Relaxed point defects in K3Co10Fe2As36 (P-1)

Each is one defect in a periodic cell, named by the atoms that it adds and removes. Nearby atoms may have rearranged, and its site needn't be the most stable one. Unless it was free, the lattice is the bulk crystal's, which may come from another functional.

One interstitial H atom (As36Co10Fe2HK3, net moment 1.9 μB), relaxed in r2SCAN with the lattice free:
52
Lattice="0.0002 -0.0038 7.1976 5.8768 10.1628 -0.0052 -5.8766 10.159 7.1921" pbc="T T T"
Fe 0.023 3.407 1.225
Co 2.959 8.437 1.202
As 2.123 4.524 1.455
H 0.026 4.775 1.716
K 0.021 6.854 2.436
As 3.867 10.273 2.395
As 2.966 7.403 3.331
As -0.899 3.841 3.382
Co 0.021 10.133 3.598
Co 2.956 15.206 3.592
As 2.06 11.306 3.869
As -0.875 1.769 4.835
As 0.919 4.916 4.785
As -2.026 6.888 4.794
As 1.17 8.437 4.806
As 4.776 8.428 4.815
K 0.018 13.511 4.783
As -0.879 10.651 5.725
As 2.92 14.159 5.713
Co 0.019 6.739 5.993
Co -2.914 11.824 5.999
Co 2.958 11.819 6.001
Fe 0.021 16.904 5.991
As 0.923 2.841 6.284
As -3.841 7.914 6.272
As 2.972 9.469 6.271
As -1.158 5.048 7.153
As 2.059 6.596 7.201
As -0.878 8.573 7.199
K -5.851 10.127 7.212
As 0.919 11.686 7.189
As -1.986 13.643 7.168
As 1.14 15.217 7.178
As -2.923 10.786 8.127
As 3.865 12.348 8.132
As -0.868 17.427 8.105
Co -2.916 8.436 8.397
Co 0.024 13.511 8.392
As -2.91 6.079 8.664
As 0.926 9.617 8.66
As -4.718 11.83 9.6
As -1.118 11.826 9.597
As 2.052 13.375 9.596
As -0.865 15.35 9.597
As 0.92 18.455 9.59
As -2.029 8.959 10.529
Co -5.854 10.129 10.801
Co -2.913 15.205 10.791
As -2.911 12.859 11.071
As 0.915 16.379 11.08
As -3.823 9.985 12.009
As -1.992 15.728 12.914
